Relaxed point defects in BiGaTeO6 (P-31c)

Each is one defect in a periodic cell, named by the atoms that it adds and removes. Nearby atoms may have rearranged, and its site needn't be the most stable one. Unless it was free, the lattice is the bulk crystal's, which may come from another functional.

Ga in place of one Te atom (Bi8Ga9O48Te7, charge -5), loosely relaxed in r2SCAN+rVV10:
72
Lattice="0 0 9.955 10.3104 0 0 5.1552 8.9291 0" pbc="T T T"
Bi 0.141 0.016 0.108
Bi 5.124 0.142 0.063
Bi 2.522 4.277 0.061
O 7.069 0.05 1.421
O 4.231 1.623 1.404
O 9.313 1.648 1.417
O 1.621 2.804 1.378
O 6.819 2.823 1.432
O 4.51 4.503 1.393
O 9.647 4.494 1.426
O 6.761 6.09 1.413
O 11.897 6.101 1.431
O 9.387 7.235 1.409
O 4.245 7.266 1.432
O 7.058 8.913 1.386
Ga 2.579 1.486 2.491
Te 7.735 1.511 2.49
Ga 5.082 2.929 2.482
Ga 10.394 2.96 2.493
Te 5.172 5.935 2.477
Te 10.297 5.944 2.494
Ga 12.871 7.435 2.489
Ga 7.751 7.519 2.491
O 8.412 0.044 3.547
O 5.847 4.486 3.533
O 3.566 6.078 3.537
O 6.157 1.642 3.565
O 11.244 1.648 3.585
O 3.54 2.835 3.582
O 8.653 2.812 3.563
O 10.954 4.517 3.585
O 8.705 6.095 3.555
O 6.074 7.23 3.56
O 11.224 7.264 3.552
O 8.369 8.924 3.62
Bi 0.089 0.107 4.87
Bi 4.963 0.055 4.912
Bi 2.703 4.362 4.915
Bi 7.708 4.399 5
O 4.509 4.601 6.225
O 4.086 1.552 6.316
O 6.932 2.766 6.307
O 9.429 1.65 6.379
O 11.885 2.828 6.409
O 9.637 4.433 6.392
O 6.822 6.148 6.393
O 11.968 6.126 6.389
O 9.31 7.295 6.387
O 14.487 7.351 6.389
O 7.029 8.876 6.404
O 12.218 8.873 6.392
Ga 5.123 5.987 7.444
Ga 7.746 1.426 7.47
Ga 2.551 1.475 7.48
Te 5.164 2.978 7.471
Te 10.296 2.969 7.461
Ga 10.346 5.97 7.459
Te 7.726 7.44 7.468
Te 12.895 7.44 7.462
O 11.182 1.642 8.531
O 8.716 2.827 8.523
O 8.661 6.126 8.525
O 13.802 6.122 8.516
O 6.144 7.342 8.54
O 11.297 7.288 8.536
O 8.375 8.873 8.548
O 13.6 8.862 8.54
O 10.945 4.413 8.551
O 5.895 4.63 8.624
O 6.211 1.578 8.659
O 3.381 2.741 8.662
Bi 7.679 4.488 9.927

Ga in place of one Te atom (Bi8Ga9O48Te7, charge -3), loosely relaxed in r2SCAN+rVV10:
72
Lattice="0 0 9.955 10.3104 0 0 5.1552 8.9291 0" pbc="T T T"
Bi 7.734 4.463 0.018
Bi 0.142 0.012 0.107
Bi 5.076 0.109 0.104
Bi 2.52 4.337 0.104
O 7.055 0.044 1.424
O 4.217 1.638 1.385
O 9.311 1.639 1.409
O 6.818 2.818 1.423
O 11.935 2.829 1.387
O 4.512 4.509 1.396
O 9.626 4.493 1.417
O 6.767 6.078 1.424
O 11.906 6.074 1.434
O 9.391 7.241 1.409
O 4.252 7.271 1.434
O 7.059 8.919 1.377
Ga 2.577 1.487 2.489
Te 7.733 1.504 2.487
Ga 5.077 2.931 2.485
Ga 10.386 2.929 2.491
Te 5.172 5.94 2.486
Te 10.295 5.94 2.488
Ga 12.888 7.441 2.487
Ga 7.735 7.531 2.49
O 3.561 6.075 3.54
O 11.216 7.268 3.543
O 8.41 0.044 3.551
O 6.154 1.639 3.566
O 11.248 1.636 3.59
O 3.528 2.832 3.587
O 8.648 2.818 3.551
O 5.841 4.492 3.556
O 10.954 4.509 3.578
O 8.699 6.078 3.55
O 6.078 7.238 3.568
O 8.409 8.921 3.601
Bi 5.016 0.011 4.869
Bi 0.078 0.107 4.873
Bi 2.635 4.34 4.871
Bi 7.731 4.462 4.958
O 4.227 1.679 6.394
O 9.389 1.69 6.379
O 6.761 2.828 6.4
O 11.899 2.823 6.397
O 4.516 4.417 6.372
O 9.645 4.437 6.393
O 6.805 6.125 6.399
O 11.969 6.13 6.39
O 9.309 7.285 6.38
O 14.484 7.296 6.393
O 7.083 8.892 6.39
O 12.226 8.89 6.384
Ga 7.734 1.439 7.465
Ga 2.578 1.487 7.464
Te 5.165 2.98 7.465
Te 10.302 2.98 7.465
Ga 5.118 5.971 7.467
Ga 10.349 5.972 7.464
Te 7.733 7.433 7.465
Te 12.889 7.441 7.466
O 6.077 1.688 8.549
O 11.24 1.678 8.533
O 3.568 2.82 8.532
O 8.707 2.827 8.531
O 5.821 4.436 8.538
O 8.661 6.125 8.53
O 13.807 6.128 8.54
O 11.293 7.296 8.538
O 8.383 8.893 8.54
O 13.551 8.89 8.547
O 10.951 4.417 8.558
O 6.158 7.283 8.551

Ga in place of one Te atom (Bi8Ga9O48Te7, charge -2, atomic moments summing to 0.9 μB), loosely relaxed in r2SCAN+rVV10:
72
Lattice="0 0 9.955 10.3104 0 0 5.1552 8.9291 0" pbc="T T T"
Bi 7.733 4.46 0.019
Bi 0.119 0.009 0.091
Bi 5.078 0.114 0.105
Bi 2.524 4.339 0.104
O 7.062 0.036 1.416
O 4.21 1.641 1.385
O 9.322 1.614 1.402
O 6.817 2.803 1.433
O 11.929 2.837 1.383
O 4.514 4.511 1.395
O 9.619 4.494 1.425
O 6.768 6.084 1.417
O 11.902 6.081 1.442
O 9.387 7.246 1.412
O 4.258 7.282 1.421
O 7.03 8.927 1.408
Ga 2.578 1.53 2.487
Te 7.733 1.488 2.488
Ga 5.081 2.933 2.486
Ga 10.385 2.934 2.49
Te 5.174 5.94 2.483
Te 10.293 5.941 2.493
Ga 12.89 7.439 2.487
Ga 7.734 7.5 2.489
O 8.649 2.803 3.544
O 3.565 6.08 3.534
O 8.407 0.036 3.558
O 0.947 1.639 3.589
O 6.144 1.612 3.576
O 3.536 2.835 3.593
O 5.847 4.492 3.553
O 10.953 4.512 3.581
O 8.701 6.085 3.561
O 6.082 7.243 3.565
O 11.211 7.283 3.556
O 8.438 8.926 3.572
Bi 5.039 0.009 4.885
Bi 0.078 0.112 4.871
Bi 2.632 4.34 4.871
Bi 7.734 4.461 4.956
O 4.243 1.653 6.39
O 9.382 1.692 6.378
O 6.758 2.829 6.39
O 11.899 2.815 6.408
O 4.511 4.412 6.367
O 9.641 4.438 6.399
O 6.808 6.135 6.399
O 11.959 6.123 6.388
O 9.323 7.303 6.38
O 14.469 7.293 6.382
O 7.092 8.896 6.379
O 12.185 8.896 6.409
Ga 2.577 1.48 7.465
Ga 7.733 1.473 7.462
Te 5.166 2.981 7.462
Te 10.3 2.981 7.468
Ga 5.123 5.968 7.456
Ga 10.341 5.966 7.474
Te 7.732 7.442 7.465
Te 12.888 7.408 7.465
O 6.085 1.69 8.549
O 11.224 1.656 8.54
O 3.568 2.813 8.521
O 8.707 2.828 8.538
O 5.825 4.438 8.531
O 8.658 6.135 8.53
O 13.818 6.128 8.545
O 6.143 7.303 8.548
O 11.305 7.295 8.545
O 13.589 8.896 8.514
O 10.952 4.412 8.565
O 8.375 8.895 8.551

Bi in place of one O atom (Bi9Ga8O47Te8, charge +1), loosely relaxed in r2SCAN+rVV10:
72
Lattice="0 0 9.955 10.3104 0 0 5.1552 8.9291 0" pbc="T T T"
Bi 12.796 4.535 0.012
Bi 10.524 8.882 0.038
Bi 7.372 8.151 0.319
O 4.392 1.602 1.292
O 4.495 4.582 1.31
O 7.174 0.159 1.406
O 1.734 2.906 1.429
O 6.939 2.921 1.397
O 14.523 7.341 1.446
O 9.395 1.797 1.504
O 9.739 4.533 1.533
O 6.83 6.211 1.523
O 11.893 6.231 1.47
O 9.347 7.242 1.783
Ga 5.178 3.021 2.327
Te 2.631 1.392 2.396
Te 7.792 1.612 2.539
Te 5.115 5.995 2.471
Ga 10.458 3.03 2.582
Ga 12.888 7.516 2.568
Te 10.399 5.948 2.652
Ga 7.847 7.214 3.139
O 3.592 2.673 3.441
O 6.207 1.793 3.546
O 5.784 4.532 3.486
O 8.403 0.117 3.571
O 1.046 1.658 3.592
O 3.545 6.101 3.559
O 6.027 7.295 3.612
O 8.757 2.828 3.653
O 11.15 4.517 3.655
O 11.282 7.32 3.689
O 8.382 8.884 3.754
O 8.837 5.85 3.862
Bi 10.282 0.097 4.963
Bi 5.181 0.154 4.953
Bi 2.718 4.335 4.959
Bi 7.613 4.265 5.034
O 1.909 0.011 6.245
O 6.807 6.151 6.219
O 9.391 7.323 6.219
O 11.986 5.937 6.292
O 14.494 7.275 6.341
O 12.202 8.774 6.258
O 9.288 1.633 6.418
O 4.148 1.785 6.386
O 6.656 2.68 6.439
O 11.803 2.845 6.371
O 4.599 4.438 6.4
O 9.508 4.357 6.38
Te 7.772 7.455 7.197
Ga 10.278 5.89 7.336
Te 12.853 7.301 7.331
Ga 7.617 1.362 7.424
Ga 2.509 1.543 7.399
Ga 5.2 5.961 7.436
Te 10.225 2.939 7.464
Te 5.104 2.987 7.547
O 3.272 0.007 8.327
O 8.621 6.181 8.367
O 11.271 7.134 8.404
O 6.222 7.336 8.385
O 11.164 1.623 8.503
O 3.536 6.105 8.476
O 13.269 8.776 8.466
O 5.983 1.603 8.581
O 8.634 2.721 8.58
O 3.475 2.905 8.556
O 5.917 4.415 8.553
O 10.815 4.386 8.555
Bi 7.899 4.413 9.917
Bi 9.799 0.245 9.951

Bi in place of one O atom (Bi9Ga8O47Te8, charge +3), loosely relaxed in r2SCAN+rVV10:
72
Lattice="0 0 9.955 10.3104 0 0 5.1552 8.9291 0" pbc="T T T"
Bi 12.84 4.509 0.019
Bi 7.564 7.717 0.272
O 7.25 0.11 1.332
O 4.323 1.555 1.298
O 4.512 4.543 1.346
O 9.307 1.782 1.367
O 6.835 2.817 1.386
O 1.673 2.866 1.351
O 11.862 6.228 1.392
O 9.668 4.559 1.472
O 4.3 7.311 1.454
O 6.862 6.06 1.634
O 9.265 7.3 1.67
Te 2.552 1.362 2.342
Ga 5.108 2.967 2.39
Te 7.77 1.561 2.52
Ga 10.411 3.032 2.492
Te 5.112 5.938 2.522
Ga 12.905 7.475 2.512
Te 10.373 5.956 2.567
Ga 7.807 7.246 3.226
O 3.487 2.658 3.414
O 0.958 1.641 3.523
O 6.172 1.702 3.528
O 13.819 6.089 3.547
O 8.396 0.085 3.551
O 8.723 2.823 3.569
O 5.731 4.468 3.568
O 11.12 4.52 3.568
O 11.231 7.354 3.563
O 6.003 7.251 3.671
O 8.39 8.915 3.737
O 8.881 5.908 3.824
Bi 10.266 0.139 4.946
Bi 2.665 4.35 4.926
Bi 5.184 0.124 4.953
Bi 7.656 4.282 5.019
O 1.939 0.04 6.257
O 11.994 5.997 6.34
O 6.828 6.134 6.293
O 9.391 7.289 6.302
O 12.243 8.828 6.349
O 4.187 1.743 6.407
O 9.313 1.726 6.372
O 6.673 2.747 6.404
O 11.837 2.868 6.394
O 4.544 4.462 6.397
O 14.516 7.323 6.374
O 9.488 4.439 6.484
Te 7.758 7.492 7.208
Ga 7.67 1.439 7.384
Ga 2.538 1.549 7.439
Ga 10.318 5.939 7.433
Ga 5.188 5.97 7.44
Te 12.894 7.335 7.368
Te 5.106 3.018 7.505
Te 10.266 2.988 7.469
O 6.171 7.404 8.413
O 8.424 8.915 8.421
O 11.162 1.62 8.495
O 5.896 4.437 8.54
O 3.561 6.17 8.529
O 11.321 7.234 8.455
O 13.394 8.89 8.545
O 6.081 1.698 8.573
O 8.701 2.669 8.604
O 3.511 2.882 8.561
O 10.855 4.418 8.592
O 8.573 6.314 8.58
Bi 5.478 0.109 9.944
Bi 9.876 0.225 9.866
Bi 7.812 4.226 9.937

Bi in place of one O atom (Bi9Ga8O47Te8, charge +5), loosely relaxed in r2SCAN+rVV10:
72
Lattice="0 0 9.955 10.3104 0 0 5.1552 8.9291 0" pbc="T T T"
Bi 7.78 4.167 0.004
Bi 7.536 7.757 0.224
O 7.19 0.095 1.349
O 11.903 6.167 1.339
O 9.233 1.784 1.427
O 1.616 2.578 1.391
O 6.745 2.754 1.415
O 4.49 4.533 1.386
O 9.669 4.508 1.45
O 4.327 7.34 1.37
O 4.116 1.615 1.515
O 6.881 6.03 1.496
O 9.278 7.273 1.602
Ga 12.927 7.459 2.431
Ga 10.312 2.988 2.534
Ga 5.152 3.059 2.51
Te 10.411 5.913 2.51
Te 5.144 5.988 2.455
Te 7.702 1.53 2.57
Te 2.625 1.646 2.7
Ga 7.856 7.213 3.071
O 3.175 0.046 3.544
O 11.148 4.453 3.509
O 5.835 4.566 3.538
O 3.588 6.179 3.533
O 6.075 7.319 3.535
O 11.284 7.281 3.526
O 8.351 0.056 3.565
O 0.945 1.567 3.582
O 6.109 1.678 3.598
O 8.663 2.803 3.617
O 3.544 2.902 3.694
O 8.932 5.944 3.792
Bi 5.273 0.012 5.014
Bi 7.685 4.354 5.037
Bi 12.926 4.628 5.047
Bi 15.332 8.921 5.004
O 1.937 0.063 6.197
O 6.728 6.168 6.311
O 4.287 1.665 6.411
O 9.385 1.706 6.372
O 6.738 2.8 6.411
O 11.897 2.951 6.373
O 4.525 4.45 6.406
O 9.33 7.234 6.354
O 12.23 8.863 6.379
O 11.856 6.121 6.452
O 14.424 7.274 6.456
O 9.457 4.453 6.572
Te 7.684 7.514 7.193
Ga 7.731 1.482 7.378
Ga 2.587 1.568 7.367
Te 5.149 3.009 7.483
Te 10.325 3.002 7.463
Ga 5.132 5.948 7.514
Te 12.823 7.379 7.488
Ga 10.229 5.966 7.574
O 6.12 7.452 8.445
O 8.399 8.898 8.398
O 11.264 1.661 8.468
O 3.567 2.838 8.543
O 6.154 1.742 8.583
O 5.873 4.448 8.555
O 10.884 4.443 8.623
O 13.763 6.11 8.589
O 11.228 7.346 8.568
O 13.378 8.9 8.576
O 8.809 2.592 8.65
O 8.455 6.35 8.682
Bi 9.892 0.367 9.847
Bi 5.457 0.177 9.94
Bi 12.875 4.449 9.94

Bi in place of one O atom (Bi9Ga8O47Te8, charge -1), loosely relaxed in r2SCAN+rVV10:
72
Lattice="0 0 9.955 10.3104 0 0 5.1552 8.9291 0" pbc="T T T"
Bi 5.231 0.045 0.025
Bi 7.764 4.45 0.023
Bi 9.719 0.007 0.052
Bi 12.886 4.505 0.065
Bi 7.354 8.784 0.43
O 7.21 0.064 1.437
O 9.559 7.241 1.449
O 4.427 1.664 1.511
O 9.405 1.672 1.517
O 6.931 2.841 1.505
O 4.452 4.461 1.514
O 9.676 4.504 1.483
O 6.752 5.869 1.536
O 12 6.076 1.523
O 4.226 7.198 1.505
O 12.062 3.089 1.583
Te 2.651 1.527 2.528
Te 10.369 5.962 2.547
Te 7.79 1.507 2.583
Ga 5.247 2.971 2.567
Ga 10.383 3.033 2.58
Te 5.149 5.891 2.579
Ga 7.749 7.382 2.601
Ga 12.914 7.436 2.608
O 8.459 0.034 3.605
O 3.598 2.727 3.646
O 8.721 2.787 3.648
O 8.743 6.085 3.578
O 6.068 7.212 3.62
O 11.255 7.308 3.631
O 6.227 1.626 3.659
O 1.033 1.734 3.656
O 5.782 4.458 3.701
O 10.947 4.56 3.704
O 3.569 6.081 3.667
O 8.39 8.926 3.663
Bi 5.067 0.012 4.995
Bi 10.336 0.055 4.984
Bi 2.598 4.388 5.013
Bi 7.759 4.478 4.999
O 9.298 7.06 6.17
O 7.096 8.875 6.247
O 12.162 8.868 6.243
O 4.18 1.869 6.297
O 6.73 6.11 6.314
O 9.305 1.65 6.367
O 11.845 2.799 6.379
O 6.682 2.944 6.4
O 9.62 4.346 6.416
O 11.976 6.038 6.359
O 14.458 7.388 6.402
O 4.415 4.553 6.473
Ga 7.607 1.522 7.344
Te 7.77 7.391 7.278
Ga 2.569 1.478 7.372
Ga 10.293 5.862 7.444
Te 12.798 7.439 7.374
Te 10.269 2.902 7.497
Te 5.076 3.073 7.493
Ga 5.128 6.056 7.511
O 8.708 8.851 8.076
O 11.213 7.224 8.438
O 6.226 7.377 8.441
O 8.034 0.026 8.451
O 11.164 1.546 8.474
O 5.996 1.738 8.493
O 3.48 2.826 8.543
O 8.614 6.112 8.453
O 8.661 2.754 8.553
O 10.929 4.358 8.579
O 5.762 4.497 8.605
O 13.808 6.312 8.574

Bi in place of one O atom (Bi9Ga8O47Te8, charge +2, atomic moments summing to 0.8 μB), loosely relaxed in r2SCAN+rVV10:
72
Lattice="0 0 9.955 10.3104 0 0 5.1552 8.9291 0" pbc="T T T"
Bi 5.448 0.018 0.013
Bi 12.804 4.532 0.015
Bi 7.417 7.949 0.304
O 4.372 1.56 1.293
O 4.483 4.556 1.325
O 7.235 0.152 1.356
O 9.366 1.799 1.439
O 1.714 2.89 1.394
O 6.902 2.888 1.388
O 11.856 6.264 1.426
O 4.238 7.318 1.443
O 9.711 4.56 1.5
O 6.825 6.119 1.557
O 9.268 7.286 1.756
Ga 5.15 2.991 2.342
Te 2.598 1.378 2.379
Te 7.792 1.604 2.528
Ga 10.446 3.047 2.536
Te 5.104 5.961 2.487
Ga 12.893 7.505 2.548
Te 10.373 5.973 2.611
Ga 7.825 7.228 3.201
O 3.557 2.658 3.429
O 6.201 1.757 3.53
O 5.751 4.501 3.52
O 8.406 0.112 3.557
O 1.008 1.666 3.564
O 8.751 2.839 3.612
O 11.143 4.541 3.602
O 3.521 6.096 3.552
O 6.009 7.277 3.62
O 11.249 7.354 3.629
O 8.369 8.901 3.774
O 8.853 5.871 3.852
Bi 2.689 4.339 4.943
Bi 10.287 0.119 4.955
Bi 5.177 0.153 4.956
Bi 7.627 4.268 5.03
O 6.812 6.153 6.24
O 9.401 7.318 6.24
O 1.925 0.023 6.271
O 11.996 5.96 6.309
O 12.218 8.795 6.307
O 9.301 1.658 6.4
O 4.163 1.761 6.415
O 6.662 2.705 6.432
O 11.823 2.845 6.388
O 4.573 4.444 6.401
O 9.509 4.376 6.407
O 14.507 7.303 6.359
Te 7.78 7.463 7.2
Te 12.874 7.313 7.348
Ga 7.64 1.392 7.411
Ga 2.524 1.54 7.437
Ga 10.294 5.904 7.366
Ga 5.197 5.963 7.434
Te 10.245 2.95 7.465
Te 5.103 3.001 7.538
O 8.615 6.213 8.417
O 11.298 7.169 8.422
O 6.21 7.358 8.402
O 8.433 8.913 8.391
O 11.163 1.614 8.51
O 5.912 4.425 8.548
O 3.553 6.133 8.498
O 13.321 8.823 8.512
O 6.028 1.641 8.586
O 8.665 2.687 8.591
O 3.491 2.9 8.571
O 10.826 4.394 8.566
Bi 9.827 0.23 9.922
Bi 7.873 4.345 9.918

Bi in place of one O atom (Bi9Ga8O47Te8, charge +4, atomic moments summing to 0.8 μB), loosely relaxed in r2SCAN+rVV10:
72
Lattice="0 0 9.955 10.3104 0 0 5.1552 8.9291 0" pbc="T T T"
Bi 7.814 4.188 0.009
Bi 12.834 4.483 0.008
Bi 7.498 7.718 0.284
O 7.21 0.132 1.349
O 4.228 1.575 1.4
O 9.247 1.83 1.405
O 1.634 2.756 1.373
O 6.771 2.814 1.423
O 4.454 4.537 1.364
O 11.866 6.226 1.367
O 4.319 7.343 1.39
O 9.675 4.551 1.479
O 6.844 5.973 1.493
O 9.229 7.294 1.674
Te 2.581 1.474 2.506
Ga 5.098 3.02 2.456
Ga 10.363 3.024 2.535
Te 5.126 5.968 2.456
Ga 12.916 7.493 2.463
Te 7.723 1.573 2.558
Te 10.392 5.948 2.557
Ga 7.873 7.272 3.211
O 3.481 2.771 3.534
O 5.749 4.531 3.55
O 13.868 6.171 3.529
O 6.068 7.299 3.542
O 11.25 7.342 3.546
O 8.369 0.093 3.561
O 0.927 1.599 3.553
O 6.129 1.712 3.583
O 8.684 2.836 3.611
O 11.143 4.504 3.554
O 3.245 0.042 3.725
O 8.906 5.92 3.832
Bi 5.247 0.09 5.008
Bi 10.218 0.055 4.978
Bi 7.635 4.323 5.04
Bi 2.665 4.497 4.982
O 1.932 0.064 6.256
O 6.781 6.17 6.324
O 4.246 1.702 6.435
O 9.36 1.701 6.367
O 6.717 2.758 6.432
O 11.875 2.924 6.381
O 4.568 4.448 6.412
O 11.926 6.051 6.387
O 9.355 7.275 6.356
O 14.477 7.283 6.423
O 12.257 8.838 6.37
O 9.445 4.443 6.531
Te 7.716 7.519 7.235
Ga 7.709 1.444 7.399
Ga 2.569 1.571 7.42
Te 12.863 7.342 7.431
Te 5.14 3.012 7.52
Te 10.295 2.994 7.454
Ga 5.167 5.954 7.499
Ga 10.269 5.951 7.497
O 11.226 1.661 8.482
O 11.274 7.277 8.507
O 6.128 7.437 8.451
O 8.396 8.917 8.45
O 6.116 1.708 8.603
O 8.775 2.588 8.633
O 3.543 2.876 8.566
O 5.902 4.441 8.568
O 10.844 4.432 8.602
O 13.811 6.116 8.558
O 13.387 8.873 8.57
O 8.496 6.352 8.673
Bi 5.45 0.119 9.949
Bi 9.878 0.351 9.858

Bi in place of one Ga atom (Bi9Ga7O48Te8, charge +1, atomic moments summing to 0.9 μB), loosely relaxed in r2SCAN+rVV10:
72
Lattice="0 0 9.955 10.3104 0 0 5.1552 8.9291 0" pbc="T T T"
O 9.163 1.504 1.331
O 1.844 2.712 1.329
O 9.629 4.702 1.319
O 1.935 0.019 1.421
O 4.261 1.593 1.407
O 6.791 2.784 1.43
O 4.499 4.504 1.399
O 6.74 6.095 1.406
O 11.909 6.115 1.432
O 4.236 7.249 1.407
O 9.377 7.354 1.405
O 12.146 8.901 1.401
Te 2.709 1.406 2.488
Te 7.6 1.407 2.487
Ga 5.154 3.002 2.488
Bi 10.31 2.976 2.489
Te 5.155 5.948 2.487
Te 10.311 6.1 2.487
Ga 7.708 7.424 2.484
Ga 12.912 7.424 2.489
O 3.518 2.783 3.546
O 8.712 6.114 3.541
O 8.376 0.019 3.552
O 1.145 1.5 3.644
O 6.048 1.592 3.568
O 8.465 2.712 3.647
O 5.81 4.504 3.576
O 3.57 6.096 3.569
O 6.075 7.248 3.568
O 11.244 7.354 3.569
O 8.474 8.9 3.573
O 10.992 4.703 3.655
Bi 2.641 4.482 5.023
Bi 7.685 4.507 5.022
Bi 5.14 8.861 5.024
Bi 10.31 8.927 5.023
O 4.218 1.682 6.399
O 9.398 1.66 6.393
O 6.75 2.846 6.39
O 11.907 2.842 6.396
O 4.513 4.433 6.385
O 9.639 4.422 6.386
O 6.794 6.145 6.391
O 11.98 6.124 6.391
O 9.322 7.275 6.4
O 14.479 7.273 6.394
O 7.06 8.883 6.38
O 12.252 8.895 6.389
Ga 2.564 1.492 7.465
Ga 7.747 1.492 7.464
Te 5.155 2.97 7.465
Te 10.31 2.976 7.465
Ga 5.155 5.949 7.466
Ga 10.31 5.934 7.465
Te 7.736 7.442 7.465
Te 12.884 7.443 7.466
O 6.092 1.681 8.53
O 11.222 1.659 8.535
O 3.561 2.845 8.541
O 8.714 2.841 8.534
O 5.796 4.433 8.547
O 10.982 4.422 8.543
O 8.64 6.123 8.539
O 13.825 6.144 8.539
O 6.141 7.273 8.538
O 11.299 7.274 8.531
O 8.369 8.896 8.541
O 13.561 8.883 8.55
Bi 2.625 4.506 9.909
Bi 7.67 4.48 9.907
Bi 5.169 8.863 9.906
Bi 10.31 8.928 9.907

Bi in place of one Te atom (Bi9Ga8O48Te7, charge -3), loosely relaxed in r2SCAN+rVV10:
72
Lattice="0 0 9.955 10.3104 0 0 5.1552 8.9291 0" pbc="T T T"
Bi 7.734 4.463 0.01
Bi 5.155 0.084 0.052
Bi 12.815 4.42 0.053
Bi 5.233 8.881 0.053
O 4.466 1.745 1.224
O 11.726 3 1.236
O 7.021 8.648 1.219
O 7.082 0.034 1.408
O 9.316 1.617 1.435
O 6.891 2.848 1.422
O 4.49 4.518 1.423
O 9.558 4.54 1.422
O 6.758 6.001 1.423
O 11.898 6.103 1.417
O 4.229 7.249 1.417
O 9.408 7.256 1.436
Bi 2.578 1.486 2.484
Te 7.734 1.495 2.487
Ga 5.188 2.992 2.484
Ga 10.28 2.995 2.492
Te 5.164 5.943 2.487
Te 10.301 5.946 2.49
Ga 7.732 7.404 2.489
Ga 12.888 7.44 2.489
O 6.152 1.615 3.54
O 6.057 7.253 3.543
O 8.388 0.035 3.566
O 8.578 2.846 3.555
O 5.906 4.537 3.556
O 10.975 4.521 3.553
O 8.707 6.004 3.555
O 3.566 6.099 3.559
O 11.236 7.252 3.561
O 3.74 2.992 3.739
O 11.005 1.75 3.751
O 8.441 8.653 3.756
Bi 10.314 0.088 4.922
Bi 2.651 4.414 4.922
Bi 10.23 8.885 4.921
Bi 7.732 4.461 4.965
O 4.231 1.66 6.406
O 9.38 1.681 6.387
O 6.747 2.824 6.401
O 11.914 2.835 6.412
O 4.513 4.427 6.378
O 9.66 4.427 6.392
O 6.809 6.139 6.398
O 11.956 6.152 6.386
O 9.323 7.282 6.391
O 14.471 7.273 6.386
O 7.064 8.898 6.403
O 12.249 8.891 6.38
Ga 2.578 1.486 7.467
Ga 7.732 1.458 7.464
Te 5.151 2.973 7.465
Te 10.314 2.973 7.467
Ga 5.134 5.963 7.462
Ga 10.335 5.962 7.465
Te 7.734 7.446 7.465
Te 12.889 7.441 7.463
O 6.084 1.679 8.54
O 11.233 1.658 8.525
O 3.552 2.836 8.521
O 8.718 2.822 8.529
O 5.806 4.428 8.537
O 8.66 6.139 8.53
O 13.824 6.154 8.54
O 6.147 7.279 8.54
O 11.309 7.269 8.541
O 8.402 8.898 8.53
O 13.526 8.891 8.545
O 10.952 4.427 8.552

Bi in place of one Te atom (Bi9Ga8O48Te7, charge -1), relaxed in r2SCAN+rVV10:
72
Lattice="0 0 9.955 10.3104 0 0 5.1552 8.9291 0" pbc="T T T"
Bi 5.156 0.022 0.017
Bi 12.865 4.451 0.016
Bi 5.181 8.914 0.018
O 4.314 1.681 1.332
O 11.851 2.89 1.333
O 7.051 8.813 1.324
O 7.072 0.034 1.408
O 9.318 1.626 1.42
O 6.846 2.816 1.417
O 4.494 4.511 1.411
O 9.615 4.519 1.41
O 6.751 6.055 1.417
O 11.907 6.096 1.416
O 4.234 7.261 1.416
O 9.4 7.254 1.422
Bi 2.579 1.487 2.489
Te 7.732 1.486 2.487
Ga 5.182 2.992 2.487
Ga 10.282 2.991 2.488
Te 10.312 5.949 2.489
Te 5.157 5.951 2.487
Ga 7.735 7.408 2.49
Ga 12.888 7.441 2.487
O 8.393 0.034 3.567
O 6.146 1.625 3.555
O 11.151 1.678 3.641
O 8.62 2.815 3.558
O 3.614 2.894 3.641
O 5.852 4.519 3.564
O 10.974 4.508 3.564
O 3.561 6.097 3.558
O 8.717 6.053 3.558
O 6.068 7.254 3.557
O 11.234 7.258 3.561
O 8.418 8.814 3.653
Bi 10.308 0.022 4.958
Bi 2.601 4.453 4.959
Bi 7.731 4.462 4.976
Bi 10.288 8.914 4.957
O 4.233 1.663 6.398
O 9.387 1.673 6.387
O 6.749 2.827 6.398
O 11.91 2.835 6.399
O 4.503 4.425 6.38
O 9.653 4.428 6.389
O 6.81 6.135 6.397
O 11.962 6.14 6.392
O 9.324 7.293 6.389
O 14.479 7.285 6.394
O 7.067 8.894 6.391
O 12.239 8.891 6.384
Ga 2.578 1.486 7.464
Ga 7.734 1.474 7.466
Te 5.154 2.974 7.465
Te 10.312 2.975 7.464
Ga 5.148 5.954 7.466
Ga 10.319 5.955 7.465
Te 7.733 7.444 7.465
Te 12.889 7.44 7.465
O 6.077 1.67 8.541
O 11.233 1.662 8.53
O 3.556 2.833 8.53
O 8.718 2.826 8.533
O 5.812 4.427 8.542
O 8.657 6.136 8.534
O 13.814 6.138 8.538
O 6.142 7.291 8.542
O 11.298 7.285 8.537
O 8.398 8.895 8.538
O 13.539 8.891 8.547
O 10.964 4.425 8.55
Bi 7.734 4.463 9.954
